Relaxed structures: Fddd RuGa2(010) on Pnma BaBr2(001)

2 cells of RuGa2(010) on 1 of BaBr2(001), with [101] along [010]; the film is strained by +2.5% and −2.8% in the plane and +0.7% along its normal. The learned potential PET-MAD placed the film on the substrate, for up to three pairs of terminations. DFT then relaxed up to 6 Å on each side of the interface, with the rest of the substrate held and the rest of the film rigid, and the same atoms of each slab alone.

The interface (8 Ba, 16 Br, 44 Ga and 22 Ru atoms), relaxed in r2SCAN+rVV10:
90
Lattice="4.9392 0 0 0 8.2412 0 0 0 56" pbc="T T F"
Br 3.7 8.108 7.158
Br 1.228 2.95 7.929
Ba 1.229 6.218 7.915
Br 3.701 5.208 9.617
Ba 3.692 2.001 9.896
Br 1.23 8 10.591
Br 1.235 3.889 12.14
Ba 3.704 6.171 12.655
Br 3.704 1.186 13.14
Br 1.235 7.056 14.525
Ba 1.235 2.07 15.01
Br 3.704 4.352 15.526
Br 3.704 0.231 17.102
Ba 1.235 6.19 17.617
Br 1.235 2.935 18.102
Br 3.704 5.306 19.487
Ba 3.704 2.051 19.972
Br 1.235 8.01 20.488
Br 1.229 3.926 22.002
Ba 3.699 6.214 22.591
Br 3.689 1.161 23.034
Br 1.23 6.994 24.61
Ba 1.214 2.118 24.796
Br 3.714 4.299 25.336
Ga 3.621 1.184 27.269
Ga 1.21 5.592 27.309
Ru 3.652 5.273 27.784
Ru 1.149 1.174 27.959
Ga 2.349 3.262 28.527
Ga 4.785 7.39 28.584
Ga 4.838 3.212 29.026
Ga 2.352 7.386 29.078
Ru 3.627 1.162 29.938
Ru 1.16 5.28 29.887
Ga 1.152 1.199 30.533
Ga 3.633 5.299 30.474
Ga 2.401 3.249 31.302
Ga 4.849 7.364 31.317
Ru 4.865 3.235 31.904
Ru 2.377 7.354 31.908
Ga 3.616 1.178 32.586
Ga 1.147 5.298 32.586
Ga 1.145 1.178 33.295
Ga 3.615 5.299 33.295
Ru 2.384 3.236 33.969
Ru 4.853 7.357 33.969
Ga 4.855 3.242 34.597
Ga 2.385 7.363 34.597
Ga 3.619 1.182 35.394
Ga 1.15 5.302 35.394
Ru 1.149 1.177 36.021
Ru 3.618 5.298 36.021
Ga 2.382 3.238 36.694
Ga 4.851 7.359 36.694
Ga 4.849 3.239 37.403
Ga 2.38 7.359 37.403
Ru 3.619 1.176 38.077
Ru 1.149 5.296 38.077
Ga 1.15 1.182 38.705
Ga 3.62 5.302 38.705
Ga 2.384 3.242 39.502
Ga 4.854 7.363 39.502
Ru 4.853 3.237 40.129
Ru 2.383 7.358 40.129
Ga 3.616 1.178 40.802
Ga 1.147 5.298 40.802
Ga 1.145 1.178 41.51
Ga 3.615 5.299 41.51
Ru 2.384 3.236 42.184
Ru 4.853 7.357 42.184
Ga 4.855 3.242 42.812
Ga 2.385 7.363 42.812
Ga 3.619 1.182 43.61
Ga 1.15 5.302 43.61
Ru 1.151 1.176 44.186
Ru 3.621 5.296 44.186
Ga 2.38 3.238 44.91
Ga 4.849 7.359 44.91
Ga 4.849 3.237 45.606
Ga 2.38 7.358 45.606
Ru 3.621 1.175 46.184
Ru 1.151 5.296 46.184
Ga 1.153 1.181 47.018
Ga 3.622 5.302 47.018
Ga 2.387 3.242 47.809
Ga 4.857 7.363 47.809
Ru 4.858 3.237 48.126
Ru 2.389 7.358 48.126
Ga 3.617 1.18 48.887
Ga 1.148 5.3 48.887

The strained slab of Fddd RuGa2(010) alone (44 Ga and 22 Ru atoms), relaxed in r2SCAN+rVV10:
66
Lattice="4.9392 0 0 0 8.2412 0 0 0 35.84" pbc="T T F"
Ga 3.615 1.209 7.077
Ga 1.146 5.33 7.077
Ru 1.146 1.21 7.733
Ru 3.615 5.331 7.733
Ga 2.381 3.27 8.413
Ga 4.85 7.39 8.414
Ga 4.85 3.27 8.873
Ga 2.381 7.391 8.873
Ru 3.615 1.21 9.767
Ru 1.145 5.331 9.767
Ga 1.145 1.211 10.331
Ga 3.615 5.331 10.331
Ga 2.378 3.271 11.157
Ga 4.848 7.392 11.157
Ru 4.848 3.271 11.755
Ru 2.378 7.391 11.756
Ga 3.611 1.211 12.428
Ga 1.141 5.332 12.428
Ga 1.139 1.212 13.137
Ga 3.609 5.333 13.137
Ru 2.378 3.27 13.811
Ru 4.848 7.39 13.811
Ga 4.849 3.276 14.439
Ga 2.379 7.396 14.439
Ga 3.614 1.216 15.236
Ga 1.144 5.336 15.236
Ru 1.143 1.211 15.863
Ru 3.612 5.331 15.863
Ga 2.376 3.272 16.536
Ga 4.846 7.392 16.536
Ga 4.844 3.272 17.244
Ga 2.374 7.393 17.244
Ru 3.613 1.21 17.919
Ru 1.143 5.33 17.919
Ga 1.145 1.216 18.546
Ga 3.614 5.336 18.546
Ga 2.379 3.276 19.344
Ga 4.848 7.396 19.344
Ru 4.847 3.271 19.971
Ru 2.378 7.391 19.971
Ga 3.611 1.211 20.644
Ga 1.141 5.332 20.644
Ga 1.139 1.212 21.352
Ga 3.609 5.333 21.352
Ru 2.378 3.27 22.026
Ru 4.848 7.39 22.026
Ga 4.849 3.276 22.654
Ga 2.379 7.396 22.654
Ga 3.614 1.216 23.451
Ga 1.144 5.336 23.451
Ru 1.145 1.209 24.028
Ru 3.615 5.33 24.028
Ga 2.374 3.272 24.752
Ga 4.844 7.393 24.752
Ga 4.844 3.271 25.448
Ga 2.374 7.391 25.448
Ru 3.615 1.209 26.026
Ru 1.145 5.329 26.026
Ga 1.147 1.215 26.86
Ga 3.616 5.336 26.86
Ga 2.382 3.276 27.651
Ga 4.851 7.397 27.651
Ru 4.853 3.271 27.968
Ru 2.383 7.392 27.968
Ga 3.612 1.213 28.729
Ga 1.142 5.334 28.729
